Relaxed point defects in Lu2ZnSe4 (P63mc)

Each is one defect in a periodic cell, named by the atoms that it adds and removes. Nearby atoms may have rearranged, and its site needn't be the most stable one. Unless it was free, the lattice is the bulk crystal's, which may come from another functional.

Lu in place of one Se atom (Lu25Se47Zn12, charge +3), loosely relaxed in r2SCAN:
84
Lattice="0 0 13.0122 12.0044 6.9307 0 0 13.8615 0" pbc="T T T"
Lu 7.983 9.274 0.118
Lu 11.984 16.185 0.118
Lu 4.025 16.134 0.197
Zn 4.053 6.898 0.638
Zn 0.04 13.83 0.625
Zn 8.016 13.836 0.636
Se 10.003 7.962 1.597
Se 2.102 8.104 1.628
Se 4.005 4.661 1.735
Se 5.976 8.044 1.682
Se 4.021 11.518 1.662
Se 11.974 11.536 1.66
Se 0.033 11.593 1.669
Se 7.993 11.594 1.697
Se 10.004 14.942 1.661
Se 6.091 15.006 1.685
Se 8.081 18.463 1.663
Se 1.95 1.166 1.758
Lu 1.917 5.879 3.054
Lu 11.797 9.213 3.095
Lu 6.136 5.76 3.2
Lu 8.102 16.163 3.219
Lu 4.062 9.275 3.258
Lu 2.045 12.635 3.254
Lu 5.968 12.726 3.256
Lu 9.992 12.691 3.276
Lu 10.047 19.587 3.281
Se 0.072 0.092 4.743
Zn 2.53 2.148 4.804
Se 3.966 6.748 4.771
Se 8.001 13.867 4.753
Se 0.071 6.752 4.944
Se 8.049 6.863 4.93
Se 2.105 10.373 4.937
Se 10.111 10.416 4.944
Se 3.964 13.818 4.895
Se 10.014 17.333 4.934
Se 6.184 17.357 4.896
Se 5.936 10.443 4.954
Zn 0.062 9.186 5.686
Zn 7.999 9.239 5.681
Lu 4.099 4.321 6.384
Lu 3.983 11.642 6.616
Lu 8.132 18.486 6.631
Lu 11.783 11.608 6.784
Zn 0.001 0.023 7.14
Zn 3.95 7.293 7.125
Zn 7.895 13.946 7.13
Se 2.157 5.713 8.038
Se 5.835 5.763 8.065
Se 0.046 2.29 8.17
Se 3.999 2.334 8.24
Se 10.072 5.834 8.184
Se 0.013 9.203 8.17
Se 7.989 9.231 8.169
Se 1.949 12.77 8.174
Se 6.012 12.769 8.195
Se 9.866 12.791 8.187
Se 7.979 16.165 8.208
Se 3.995 9.324 8.283
Lu 0.019 11.532 9.74
Lu 1.969 8.109 9.789
Lu 6.03 8.107 9.777
Lu 9.998 8.128 9.761
Lu 7.947 11.532 9.764
Lu 2.015 15.017 9.813
Lu 5.999 15.029 9.814
Lu 9.998 15.071 9.784
Lu 3.994 4.55 9.987
Se 4.004 6.948 11.257
Se 8.012 13.852 11.265
Se 12.001 20.787 11.258
Se 0.003 6.998 11.417
Se 7.997 7.014 11.409
Se 1.93 10.345 11.427
Se 6.041 10.343 11.434
Se 9.916 10.379 11.427
Se 10.085 17.315 11.435
Se 2.04 3.405 11.516
Se 3.998 13.937 11.474
Se 5.97 17.289 11.507
Zn 11.968 11.558 12.148
Zn 8.047 4.654 12.183
Zn 3.986 11.543 12.179

Lu in place of one Se atom (Lu25Se47Zn12, charge +5), loosely relaxed in r2SCAN:
84
Lattice="0 0 13.0122 12.0044 6.9307 0 0 13.8615 0" pbc="T T T"
Zn 10.398 12.439 0.119
Lu 7.937 9.145 0.203
Lu 0.048 9.341 0.21
Lu 4.085 16.123 0.191
Zn 7.902 13.929 0.517
Zn 4.011 6.89 0.585
Zn 0.038 13.879 0.582
Se 0.037 4.602 1.648
Se 4.027 4.663 1.638
Se 2.06 8.052 1.613
Se 10.063 8.057 1.611
Se 8.176 11.64 1.552
Se 10.012 14.828 1.561
Se 1.976 14.974 1.635
Se 5.946 8.009 1.66
Se 4.054 11.539 1.655
Se 0.033 11.641 1.653
Se 6.088 14.968 1.682
Se 8.038 18.445 1.655
Lu 0 2.291 3.174
Lu 6.043 5.716 3.228
Lu 2.015 5.788 3.177
Lu 4.008 9.244 3.223
Lu 6.049 12.642 3.216
Lu 2.066 12.699 3.222
Lu 8.083 16.165 3.213
Lu 10 19.633 3.218
Lu 10.137 12.632 3.394
Se 0.029 0.016 4.705
Se 2.087 3.415 4.74
Se 4.002 6.893 4.707
Se 8.075 13.819 4.716
Se 8.02 6.857 4.895
Se 2.064 10.415 4.89
Se 5.977 10.399 4.895
Se 4.086 13.743 4.883
Se 6.142 17.303 4.884
Se 9.984 17.353 4.891
Se 0.073 6.82 5.015
Se 10.138 10.387 5.01
Zn 4.107 16.105 5.616
Zn 0.022 9.242 5.673
Zn 8.017 9.21 5.67
Lu 0.319 4.435 6.394
Lu 8.036 4.639 6.548
Lu 3.994 11.505 6.546
Zn 7.351 14.23 6.872
Zn 4.395 7.187 6.978
Zn 11.974 20.287 6.966
Se 3.989 2.315 8.108
Se 5.967 5.793 8.13
Se 1.967 12.729 8.13
Se 5.991 12.753 8.137
Se 7.959 16.145 8.135
Se 10.016 5.821 8.192
Se 3.961 9.198 8.193
Se 7.96 9.317 8.195
Se 11.914 16.166 8.198
Se 1.825 5.726 8.345
Se 11.946 9.425 8.347
Lu 4.079 4.572 9.731
Lu 9.918 8.094 9.747
Lu 2.074 14.98 9.731
Lu 5.973 8.028 9.772
Lu 1.944 8.147 9.751
Lu 0.038 11.602 9.774
Lu 5.926 15.058 9.753
Lu 7.616 11.435 9.88
Lu 9.907 15.401 9.885
Lu 0.232 4.489 10.252
Se 8.015 13.849 11.12
Se 3.927 6.896 11.211
Se 11.993 7.013 11.208
Se 7.988 7.023 11.42
Se 1.91 10.356 11.42
Se 9.836 10.542 11.388
Se 4.014 13.917 11.424
Se 11.787 13.925 11.395
Se 5.968 17.282 11.426
Se 2.206 3.349 11.474
Se 5.928 10.256 11.529
Se 10.092 17.453 11.527
Zn 7.944 4.676 12.22
Zn 3.914 11.578 12.22

Lu in place of one Se atom (Lu25Se47Zn12, charge +2, atomic moments summing to 0.6 μB), relaxed in r2SCAN:
84
Lattice="0 0 13.0122 12.0044 6.9307 0 0 13.8615 0" pbc="T T T"
Lu 0.011 9.226 0.112
Lu 4.016 16.169 0.115
Lu 7.973 9.256 0.196
Zn 4.009 6.92 0.642
Zn 12.001 6.934 0.648
Zn 8.014 13.863 0.641
Se 4.045 11.522 1.604
Se 0.005 4.626 1.667
Se 3.993 4.661 1.685
Se 2.032 8.035 1.67
Se 5.953 8.053 1.725
Se 0.01 11.61 1.699
Se 8.006 11.61 1.718
Se 1.955 14.977 1.703
Se 6.061 15.014 1.672
Se 9.964 15.004 1.685
Se 7.989 18.464 1.662
Se 10.085 8.039 1.762
Lu 2.122 12.633 3.111
Lu 0.062 2.405 3.18
Lu 5.982 5.722 3.245
Lu 3.951 9.244 3.234
Lu 5.974 12.742 3.229
Lu 10.038 12.747 3.241
Lu 9.943 19.53 3.163
Lu 1.986 5.77 3.287
Lu 7.999 16.181 3.293
Se 4.014 6.943 4.763
Se 7.998 13.834 4.762
Se 1.909 3.47 4.949
Se 6.061 3.501 4.94
Se 8.087 6.862 4.94
Se 10.092 10.349 4.942
Se 2.003 10.517 4.922
Se 5.811 10.507 4.898
Se 3.901 13.792 4.923
Se 11.998 13.782 4.94
Se 9.953 17.407 4.945
Zn 7.732 9.371 5.595
Zn 4.001 2.318 5.681
Zn 11.989 16.161 5.678
Zn 0.739 13.484 5.858
Lu 10.137 8.003 6.521
Lu 0.038 4.67 6.688
Lu 3.962 11.566 6.706
Lu 7.975 18.414 6.687
Zn 4.01 6.931 7.155
Zn 8 13.841 7.155
Se 1.863 12.791 8.016
Se 2.06 5.805 8.191
Se 5.963 5.804 8.18
Se 9.978 5.84 8.193
Se 0.004 9.235 8.167
Se 4.045 9.186 8.188
Se 8.082 9.193 8.163
Se 11.936 9.219 8.191
Se 6.063 12.689 8.189
Se 9.96 12.724 8.182
Se 8.005 16.094 8.185
Se 4.005 16.167 8.168
Lu 0.006 11.535 9.698
Lu 2.016 15.017 9.71
Lu 4.012 4.592 9.764
Lu 2.001 8.105 9.755
Lu 6.034 8.062 9.796
Lu 8.036 11.533 9.79
Lu 5.984 15.001 9.754
Lu 10.03 15.02 9.766
Lu 9.999 8.081 9.99
Se 4.01 6.926 11.266
Se 0.064 13.822 11.274
Se 8.01 13.855 11.266
Se 2.065 3.397 11.42
Se 0.015 7.008 11.435
Se 6.094 10.342 11.438
Se 1.921 10.38 11.401
Se 3.978 13.934 11.408
Se 5.938 17.267 11.431
Se 10.098 17.304 11.417
Se 7.99 6.993 11.521
Se 9.937 10.37 11.513
Zn 0.036 4.631 12.146
Zn 4.008 11.544 12.087
Zn 8.009 18.431 12.144

Zn in place of one Se atom (Lu24Se47Zn13, charge +2), relaxed in r2SCAN:
84
Lattice="0 0 13.0122 12.0044 6.9307 0 0 13.8615 0" pbc="T T T"
Lu 7.995 9.215 0.183
Lu 0.019 9.258 0.183
Lu 4.011 16.166 0.175
Zn 4.023 6.917 0.62
Zn 8.047 13.834 0.625
Zn 0.022 13.852 0.621
Se 6.087 14.968 1.636
Se 0.01 4.615 1.687
Se 8.007 4.63 1.669
Se 4.014 4.675 1.673
Se 2.062 8.048 1.653
Se 5.96 8.048 1.68
Se 10.067 8.056 1.653
Se 3.993 11.541 1.669
Se 0.005 11.608 1.675
Se 8.032 11.591 1.672
Se 1.96 14.978 1.677
Se 9.985 14.965 1.673
Lu 2.003 5.779 3.238
Lu 12.002 9.238 3.239
Lu 5.988 12.681 3.219
Lu 8.02 16.194 3.22
Lu 6.023 5.758 3.265
Lu 9.99 5.767 3.257
Lu 4.008 9.254 3.257
Lu 2.02 12.692 3.266
Lu 10.047 12.676 3.267
Se -0.001 0.002 4.748
Se 4.001 6.924 4.747
Se 8.024 13.846 4.726
Se 2.005 3.461 4.869
Se 8.009 6.867 4.931
Se 2.059 10.417 4.928
Se 5.943 10.438 4.93
Se 4.031 13.767 4.931
Se 6.098 17.34 4.934
Se 9.939 17.357 4.925
Se 0 6.826 4.976
Se 10.097 10.446 4.979
Zn 8.001 9.249 5.671
Zn 4.052 16.138 5.68
Zn 11.995 16.166 5.668
Lu 0.176 4.522 6.531
Lu 8.022 4.65 6.619
Lu 3.977 11.521 6.62
Zn 7.443 14.182 6.943
Zn 3.999 6.929 7.13
Zn 11.993 6.946 7.129
Se 0 2.295 8.203
Se 2.033 5.779 8.193
Se 5.946 5.782 8.161
Se 10.056 5.806 8.174
Se 4.005 9.176 8.174
Se 8.017 9.301 8.189
Se 6.045 12.725 8.193
Se 1.954 12.76 8.154
Se 8.017 16.115 8.193
Se 11.965 16.127 8.185
Se 4.026 16.152 8.18
Zn 10.769 12.216 9.243
Lu 6.018 8.049 9.736
Lu 1.998 8.101 9.747
Lu 0.038 11.552 9.733
Lu 4.013 4.588 9.766
Lu 9.98 8.079 9.753
Lu 2.027 15.022 9.774
Lu 5.972 15.035 9.824
Lu 7.828 11.464 9.874
Lu 10.004 15.191 9.872
Se 0.001 0 11.245
Se 4.001 6.921 11.243
Se 8.047 13.834 11.223
Se 2.082 3.418 11.449
Se 8.007 7.023 11.437
Se 1.921 10.343 11.429
Se 9.957 10.407 11.396
Se 11.978 13.901 11.4
Se 6.013 10.308 11.481
Se 4.003 13.93 11.452
Se 5.946 17.289 11.452
Se 10.083 17.349 11.474
Zn 7.972 4.659 12.209
Zn 3.941 11.56 12.208
Zn 0.065 4.593 12.256

Zn in place of one Se atom (Lu24Se47Zn13, charge +4), loosely relaxed in r2SCAN:
84
Lattice="0 0 13.0122 12.0044 6.9307 0 0 13.8615 0" pbc="T T T"
Lu 7.98 9.232 0.215
Lu 4.068 16.133 0.236
Lu 12.001 16.209 0.216
Zn 4.013 6.935 0.611
Zn 0.012 13.849 0.614
Zn 8.054 13.835 0.602
Se 1.947 1.13 1.646
Se 3.99 4.685 1.639
Se 10.048 8.049 1.635
Se 2.055 8.073 1.638
Se 6.095 14.97 1.639
Se 7.987 4.63 1.678
Se 5.939 8.05 1.677
Se 0 11.628 1.683
Se 3.984 11.566 1.678
Se 8.018 11.611 1.67
Se 11.972 11.567 1.681
Se 9.962 14.978 1.675
Lu 1.973 5.801 3.177
Lu 6.006 5.759 3.247
Lu 9.972 5.775 3.247
Lu 11.975 9.242 3.181
Lu 3.991 9.273 3.239
Lu 5.983 12.685 3.231
Lu 8.017 16.205 3.235
Lu 2.015 12.708 3.261
Lu 10.017 12.701 3.272
Se 3.955 6.917 4.721
Se 11.992 6.97 4.733
Se 8.009 13.858 4.744
Se 2.035 3.447 4.768
Se 7.983 6.873 4.933
Se 2.045 10.432 4.929
Se 5.938 10.426 4.926
Se 4.02 13.775 4.943
Se 6.08 17.352 4.94
Se 9.946 17.369 4.925
Se 10.078 10.444 4.957
Se 11.999 13.766 4.962
Zn 7.996 9.245 5.675
Zn 4.053 16.139 5.676
Zn 11.997 16.174 5.676
Lu 0.214 4.488 6.357
Lu 8.029 4.639 6.589
Lu 3.99 11.515 6.59
Zn 7.341 14.241 6.922
Zn 4.475 7.219 6.966
Zn 11.997 20.431 7.034
Se 11.945 9.235 8.135
Se 3.943 2.329 8.199
Se 1.893 5.776 8.188
Se 5.977 5.809 8.184
Se 10.015 5.842 8.194
Se 3.944 9.193 8.2
Se 7.948 9.334 8.204
Se 1.952 12.693 8.179
Se 5.999 12.752 8.195
Se 7.966 16.145 8.197
Se 11.889 16.151 8.203
Zn 0.924 4.021 9.441
Lu 4.068 4.627 9.769
Lu 1.903 8.14 9.789
Lu 5.962 8.08 9.797
Lu 9.898 8.121 9.784
Lu 2.041 14.907 9.784
Lu 5.942 15.056 9.811
Lu 11.984 18.504 9.783
Lu 7.7 11.451 9.932
Lu 9.932 15.321 9.947
Se 3.919 6.928 11.234
Se 11.958 6.987 11.237
Se 8.016 13.845 11.192
Se 7.959 7.048 11.444
Se 1.884 10.373 11.435
Se 9.867 10.45 11.362
Se 11.886 13.972 11.394
Se 5.909 3.447 11.456
Se 1.966 3.466 11.484
Se 5.93 10.304 11.536
Se 3.99 13.948 11.466
Se 10.043 17.436 11.535
Zn 7.916 4.709 12.241
Zn 3.886 11.579 12.24
Zn 11.823 11.666 12.289

Lu in place of one Zn atom (Lu65Se128Zn31, charge +1), relaxed in r2SCAN:
224
Lattice="0 -13.8615 -13.0122 0 -13.8615 13.0122 -16.0059 0 -13.0122" pbc="T T T"
Lu -13.979 -15.012 -22.748
Se -13.937 -17.29 -21.091
Se -11.998 -13.941 -21.076
Se -14.071 -10.352 -21.08
Zn -12.003 -11.551 -20.357
Lu -11.986 -16.189 -19.381
Zn -16.004 -13.859 -18.885
Zn -7.998 -13.866 -18.879
Se -14.061 -15.026 -17.866
Se -11.989 -11.56 -17.857
Se -12.004 -18.532 -17.831
Se -9.953 -14.997 -17.842
Se -13.957 -8.059 -17.824
Lu -7.998 -16.198 -16.262
Lu -13.96 -12.766 -16.31
Lu -10.001 -12.71 -16.261
Lu -5.981 -12.698 -16.256
Lu -11.929 -9.25 -16.307
Lu -13.974 -5.706 -16.311
Lu -14.024 -19.628 -16.249
Se -12.004 -20.793 -14.759
Se -7.994 -13.87 -14.762
Se -12.018 -6.939 -14.774
Se -14.068 -17.363 -14.574
Se -9.929 -17.371 -14.579
Se -6.062 -17.366 -14.58
Se -11.993 -13.798 -14.58
Se -4.002 -13.778 -14.573
Se -13.809 -10.51 -14.62
Se -10.053 -10.439 -14.579
Se -5.933 -10.437 -14.577
Se -14.066 -3.49 -14.579
Zn -11.993 -16.183 -13.842
Zn -4.005 -16.16 -13.84
Zn -7.99 -9.244 -13.839
Lu -7.998 -18.485 -12.866
Lu -3.997 -11.542 -12.862
Lu -11.925 -11.596 -12.824
Zn -12.001 -20.79 -12.373
Zn -7.97 -13.877 -12.375
Zn -0.001 -13.827 -12.368
Zn -12.01 -6.935 -12.38
Se -14.048 -26.585 -11.324
Se -12.004 -23.045 -11.333
Se -13.958 -19.662 -11.337
Se -10.046 -19.663 -11.337
Se -5.947 -19.671 -11.345
Se -11.997 -16.17 -11.344
Se -3.992 -16.169 -11.342
Se -7.993 -16.127 -11.332
Se -9.922 -12.755 -11.325
Se -14.06 -12.71 -11.332
Se -6.035 -12.736 -11.329
Se -1.959 -12.723 -11.323
Se -12.031 -9.192 -11.334
Se -7.999 -9.249 -11.341
Se -4 -9.184 -11.333
Se -13.976 -5.824 -11.334
Se -10.059 -5.81 -11.345
Se -12.014 -2.308 -11.341
Lu -14.02 -21.952 -9.753
Lu -9.987 -21.954 -9.753
Lu -6.023 -21.967 -9.769
Lu -12.004 -18.463 -9.759
Lu -3.997 -18.457 -9.768
Lu -13.98 -15.03 -9.766
Lu -5.98 -15.031 -9.752
Lu 0.001 -11.519 -9.75
Lu -9.982 -8.105 -9.767
Lu -6.017 -8.093 -9.756
Lu -12.01 -4.596 -9.767
Lu -10.009 -15.05 -9.742
Lu -2.028 -15.012 -9.737
Lu -7.978 -11.533 -9.742
Lu -13.985 -8.074 -9.669
Se -12.004 -20.789 -8.258
Se -7.996 -13.868 -8.255
Se 0 -13.85 -8.253
Se -4.001 -6.928 -8.258
Se -4.036 -20.774 -8.239
Se -11.969 -6.913 -8.239
Se -9.94 -24.213 -8.069
Se -6.065 -24.227 -8.089
Se -7.993 -20.875 -8.083
Se -13.937 -17.283 -8.084
Se -10.071 -17.297 -8.071
Se -5.937 -17.301 -8.086
Se -2.069 -17.291 -8.08
Se -12.001 -13.933 -8.089
Se -4.007 -13.941 -8.065
Se -9.941 -10.365 -8.087
Se -6.066 -10.35 -8.069
Se -1.935 -10.352 -8.068
Se -8.01 -7.013 -8.084
Se -10.069 -3.44 -8.086
Se -14.068 -10.361 -8.043
Zn -8.002 -18.491 -7.336
Zn 0 -18.466 -7.322
Zn -11.994 -11.558 -7.324
Zn -4.003 -11.551 -7.345
Zn -8.004 -4.63 -7.335
Lu -7.979 -23.112 -6.371
Lu -12.005 -16.151 -6.375
Lu -4.02 -16.19 -6.37
Lu -8.025 -9.249 -6.371
Lu 0 -9.238 -6.365
Zn -12.004 -20.792 -5.877
Zn -8.003 -13.866 -5.868
Zn -4 -6.93 -5.877
Zn -4.007 -20.787 -5.848
Zn -11.997 -6.925 -5.848
Se -10.025 -21.897 -4.857
Se -11.969 -18.526 -4.857
Se -1.943 -15.027 -4.854
Se -5.979 -8.035 -4.856
Se -4.035 -4.665 -4.856
Se -7.997 -25.469 -4.832
Se -4.002 -25.413 -4.831
Se -5.958 -21.924 -4.823
Se -2.05 -21.918 -4.822
Se -8.003 -18.488 -4.835
Se -4 -18.532 -4.819
Se 0 -18.48 -4.825
Se -14.045 -14.987 -4.822
Se -9.96 -14.99 -4.832
Se -6.05 -14.999 -4.83
Se -12.004 -11.551 -4.831
Se -8.007 -11.608 -4.833
Se -4.017 -11.562 -4.845
Se -0.001 -11.604 -4.81
Se -13.954 -8.055 -4.822
Se -10.047 -8.063 -4.823
Se -2.048 -8.059 -4.813
Se -8.002 -4.627 -4.834
Se -6.044 -1.13 -4.83
Lu -8.008 -16.197 -3.251
Lu -2.046 -12.77 -3.297
Lu -4.075 -9.251 -3.295
Lu -2.03 -5.706 -3.297
Lu -4.002 -23.125 -3.24
Lu -9.975 -19.624 -3.234
Lu -6.019 -19.629 -3.241
Lu -1.982 -19.629 -3.236
Lu 0.001 -16.206 -3.229
Lu -13.983 -12.692 -3.238
Lu -10.025 -12.698 -3.246
Lu -6.004 -12.71 -3.249
Lu -12.003 -9.264 -3.24
Lu -9.986 -5.768 -3.24
Lu -6.029 -5.762 -3.234
Se -8.013 -13.87 -1.75
Se 0 -13.846 -1.762
Se -3.988 -6.94 -1.761
Se -4.003 -20.793 -1.747
Se -2.065 -24.292 -1.565
Se -8.006 -20.721 -1.566
Se 0 -20.712 -1.56
Se -9.942 -17.367 -1.568
Se -6.079 -17.37 -1.567
Se -1.938 -17.364 -1.563
Se -12.004 -13.779 -1.562
Se -4.015 -13.801 -1.569
Se -2.197 -10.512 -1.608
Se -13.94 -10.432 -1.565
Se -10.073 -10.438 -1.565
Se -5.953 -10.441 -1.569
Se -8 -6.86 -1.565
Se 0 -6.709 -1.611
Se -1.94 -3.489 -1.566
Zn 0.001 -23.099 -0.826
Zn -11.999 -16.161 -0.828
Zn -4.013 -16.185 -0.831
Zn -8.014 -9.245 -0.828
Lu 0 -9.245 -0.844
Lu -8.007 -18.486 0.147
Lu 0 -18.48 0.153
Lu -4.083 -11.599 0.185
Lu -12.008 -11.543 0.151
Lu 0.001 -4.534 0.184
Zn -3.998 -20.79 0.639
Zn -8.035 -13.881 0.637
Zn 0.001 -13.856 0.634
Zn -3.995 -6.934 0.634
Se 0 -23.094 1.675
Se -5.958 -19.665 1.673
Se -2.046 -19.66 1.678
Se -4.01 -16.17 1.668
Se -8.014 -16.13 1.681
Se 0 -16.109 1.668
Se -6.085 -12.756 1.686
Se -9.971 -12.739 1.683
Se -1.946 -12.71 1.678
Se -8.007 -9.25 1.671
Se -3.974 -9.194 1.676
Se -2.029 -5.824 1.678
Se -0.001 -2.22 1.69
Se 0 -9.242 1.8
Lu -2.025 -15.03 3.244
Lu -1.984 -21.952 3.261
Lu -4.003 -18.463 3.253
Lu -5.998 -15.05 3.27
Lu -10.026 -15.032 3.262
Lu -0.001 -11.576 3.343
Lu -8.028 -11.534 3.27
Lu -2.021 -8.075 3.343
Se -8.008 -13.868 4.759
Se 0.001 -13.903 4.773
Se 0.001 -20.866 4.942
Se -5.936 -17.297 4.942
Se -2.07 -17.282 4.927
Se -4.004 -13.934 4.922
Se -1.938 -10.361 4.971
Se 0 -7.001 4.968
Zn -0.001 -18.473 5.662
Zn -4.012 -11.559 5.689
Lu -4.001 -16.15 6.637
Lu 0.001 -9.239 6.69
Zn 0.001 -13.865 7.163
Se 0 -18.462 8.164
Se -1.96 -14.986 8.189
Se 0 -11.608 8.19
Lu -0.001 -16.169 9.767
Lu -2.023 -12.691 9.774
Se -0.001 -13.852 11.269
